Relaxed structures: LaCuS2

Films of LaCuS2 with (100) faces were cut to different thicknesses. Each has the bulk's composition, and bare surfaces. Indices refer to the conventional cell of the ordered crystal (Pnma). The in-plane lattice was held at the bulk's, and all atoms relaxed.

LaCuS2 (Pnma), relaxed in HSE06:
{"group": "Pnma", "cell": {"a": 14.401, "b": 4.146, "c": 6.331}, "sites": [["Cu", "4c", 0.0442, 0.75, 0.6237], ["La", "4c", 0.1357, 0.25, 0.0184], ["S", "4c", 0.0316, 0.75, 0.2505], ["S", "4c", 0.1948, 0.75, 0.7531]]}

LaCuS2 (Pnma), relaxed in PBEsol:
{"group": "Pnma", "cell": {"a": 14.318, "b": 4.046, "c": 6.201}, "sites": [["Cu", "4c", 0.0391, 0.75, 0.6321], ["La", "4c", 0.1354, 0.25, 0.0142], ["S", "4c", 0.0323, 0.75, 0.2543], ["S", "4c", 0.1919, 0.75, 0.7354]]}

LaCuS2 (Pnma), relaxed in r2SCAN:
{"group": "Pnma", "cell": {"a": 14.406, "b": 4.113, "c": 6.317}, "sites": [["Cu", "4c", 0.0409, 0.75, 0.627], ["La", "4c", 0.1359, 0.25, 0.0163], ["S", "4c", 0.032, 0.75, 0.2546], ["S", "4c", 0.1924, 0.75, 0.7421]]}

The (100) surface of LaCuS2 (Pnma), 7.2 Å film, relaxed in HSE06:
8
Lattice="4.147 0 0 0 6.3339 0 0 0 18.4936" pbc="T T F"
S 3.11 4.718 6.413
La 1.037 3.268 7.39
Cu 3.11 5.528 8.574
S 3.11 1.557 8.735
S 1.037 4.777 9.758
Cu 1.037 0.806 9.919
La 3.11 3.066 11.104
S 1.037 1.616 12.081

The (100) surface of LaCuS2 (Pnma), 7.2 Å film, relaxed in PBEsol:
8
Lattice="4.0462 0 0 0 6.2007 0 0 0 18.4936" pbc="T T F"
S 3.035 4.729 6.484
La 1.012 3.196 7.406
S 3.035 1.503 8.724
Cu 3.035 5.366 8.672
Cu 1.012 0.835 9.821
S 1.012 4.698 9.769
La 3.035 3.004 11.088
S 1.012 1.472 12.01

The (100) surface of LaCuS2 (Pnma), 7.2 Å film, relaxed in r2SCAN:
8
Lattice="4.1128 0 0 0 6.3173 0 0 0 18.4936" pbc="T T F"
S 3.085 4.776 6.451
La 1.028 3.256 7.385
Cu 3.085 5.493 8.629
S 3.085 1.529 8.732
S 1.028 4.788 9.762
Cu 1.028 0.824 9.865
La 3.085 3.061 11.109
S 1.028 1.541 12.043

The (100) surface of LaCuS2 (Pnma), 14.3 Å film, relaxed in HSE06:
16
Lattice="4.147 0 0 0 6.3339 0 0 0 25.6522" pbc="T T F"
S 3.11 4.673 6.386
La 1.037 3.221 7.378
Cu 3.11 5.549 8.509
S 3.11 1.558 8.753
S 1.037 4.754 9.726
Cu 1.037 0.799 9.829
La 3.11 3.227 11.188
S 1.037 1.555 12.028
S 3.11 4.722 13.624
La 1.037 0.06 14.464
Cu 3.11 3.966 15.823
S 3.11 1.587 15.926
S 1.037 4.725 16.899
Cu 1.037 2.382 17.143
La 3.11 0.054 18.274
S 1.037 1.506 19.266

The (100) surface of LaCuS2 (Pnma), 14.3 Å film, relaxed in PBEsol:
16
Lattice="4.0462 0 0 0 6.2007 0 0 0 25.6522" pbc="T T F"
S 3.035 4.692 6.481
La 1.012 3.157 7.411
Cu 3.035 5.373 8.651
S 3.035 1.506 8.762
Cu 1.012 0.828 9.789
S 1.012 4.683 9.751
La 3.035 3.143 11.19
S 1.012 1.421 11.992
S 3.035 4.522 13.66
La 1.012 0.043 14.462
S 3.035 1.582 15.901
Cu 3.035 3.928 15.863
S 1.012 4.606 16.89
Cu 1.012 2.273 17.001
La 3.035 0.057 18.241
S 1.012 1.592 19.171

The (100) surface of LaCuS2 (Pnma), 14.3 Å film, relaxed in r2SCAN:
16
Lattice="4.1128 0 0 0 6.3173 0 0 0 25.6522" pbc="T T F"
S 3.085 4.738 6.426
La 1.028 3.214 7.37
Cu 3.085 5.505 8.579
S 3.085 1.529 8.745
S 1.028 4.769 9.726
Cu 1.028 0.814 9.789
La 3.085 3.213 11.188
S 1.028 1.487 11.994
S 3.085 4.646 13.658
La 1.028 0.054 14.465
S 3.085 1.611 15.927
Cu 3.085 3.973 15.863
S 1.028 4.688 16.908
Cu 1.028 2.346 17.074
La 3.085 0.055 18.283
S 1.028 1.579 19.226

The (100) surface of LaCuS2 (Pnma), 21.5 Å film, relaxed in HSE06:
24
Lattice="4.147 0 0 0 6.3339 0 0 0 32.8107" pbc="T T F"
S 3.11 4.71 6.365
La 1.037 3.258 7.358
Cu 3.11 5.586 8.489
S 3.11 1.595 8.734
S 1.037 4.792 9.705
Cu 1.037 0.837 9.809
La 3.11 3.267 11.168
S 1.037 1.594 12.008
S 3.11 4.769 13.6
La 1.037 0.114 14.452
Cu 3.11 3.948 15.765
S 3.11 1.586 15.949
S 1.037 4.748 16.861
Cu 1.037 2.385 17.045
La 3.11 6.22 18.359
S 1.037 1.565 19.211
S 3.11 4.74 20.802
La 1.037 3.067 21.642
Cu 3.11 5.497 23.001
S 3.11 1.541 23.106
S 1.037 4.739 24.077
Cu 1.037 0.748 24.322
La 3.11 3.076 25.453
S 1.037 1.624 26.445

The (100) surface of LaCuS2 (Pnma), 21.5 Å film, relaxed in PBEsol:
24
Lattice="4.0462 0 0 0 6.2007 0 0 0 32.8107" pbc="T T F"
S 3.035 4.728 6.482
La 1.012 3.193 7.412
Cu 3.035 5.407 8.653
S 3.035 1.541 8.762
Cu 1.012 0.863 9.787
S 1.012 4.718 9.753
La 3.035 3.178 11.191
S 1.012 1.455 11.992
S 3.035 4.561 13.658
La 1.012 0.088 14.467
Cu 3.035 3.92 15.845
S 3.035 1.577 15.942
S 1.012 4.624 16.869
Cu 1.012 2.281 16.966
La 3.035 6.113 18.344
S 1.012 1.64 19.152
S 3.035 4.746 20.819
La 1.012 3.023 21.62
Cu 3.035 5.337 23.023
S 3.035 1.483 23.058
S 1.012 4.66 24.049
Cu 1.012 0.793 24.158
La 3.035 3.008 25.399
S 1.012 1.472 26.329

The (100) surface of LaCuS2 (Pnma), 21.5 Å film, relaxed in r2SCAN:
24
Lattice="4.1128 0 0 0 6.3173 0 0 0 32.8107" pbc="T T F"
S 3.085 4.775 6.404
La 1.028 3.25 7.347
Cu 3.085 5.54 8.558
S 3.085 1.566 8.722
S 1.028 4.806 9.703
Cu 1.028 0.851 9.766
La 3.085 3.249 11.166
S 1.028 1.523 11.972
S 3.085 4.687 13.634
La 1.028 0.101 14.448
Cu 3.085 3.961 15.816
S 3.085 1.609 15.944
S 1.028 4.709 16.867
Cu 1.028 2.357 16.995
La 3.085 6.216 18.363
S 1.028 1.63 19.177
S 3.085 4.794 20.839
La 1.028 3.068 21.645
Cu 3.085 5.466 23.045
S 3.085 1.512 23.107
S 1.028 4.752 24.088
Cu 1.028 0.777 24.253
La 3.085 3.067 25.464
S 1.028 1.543 26.407
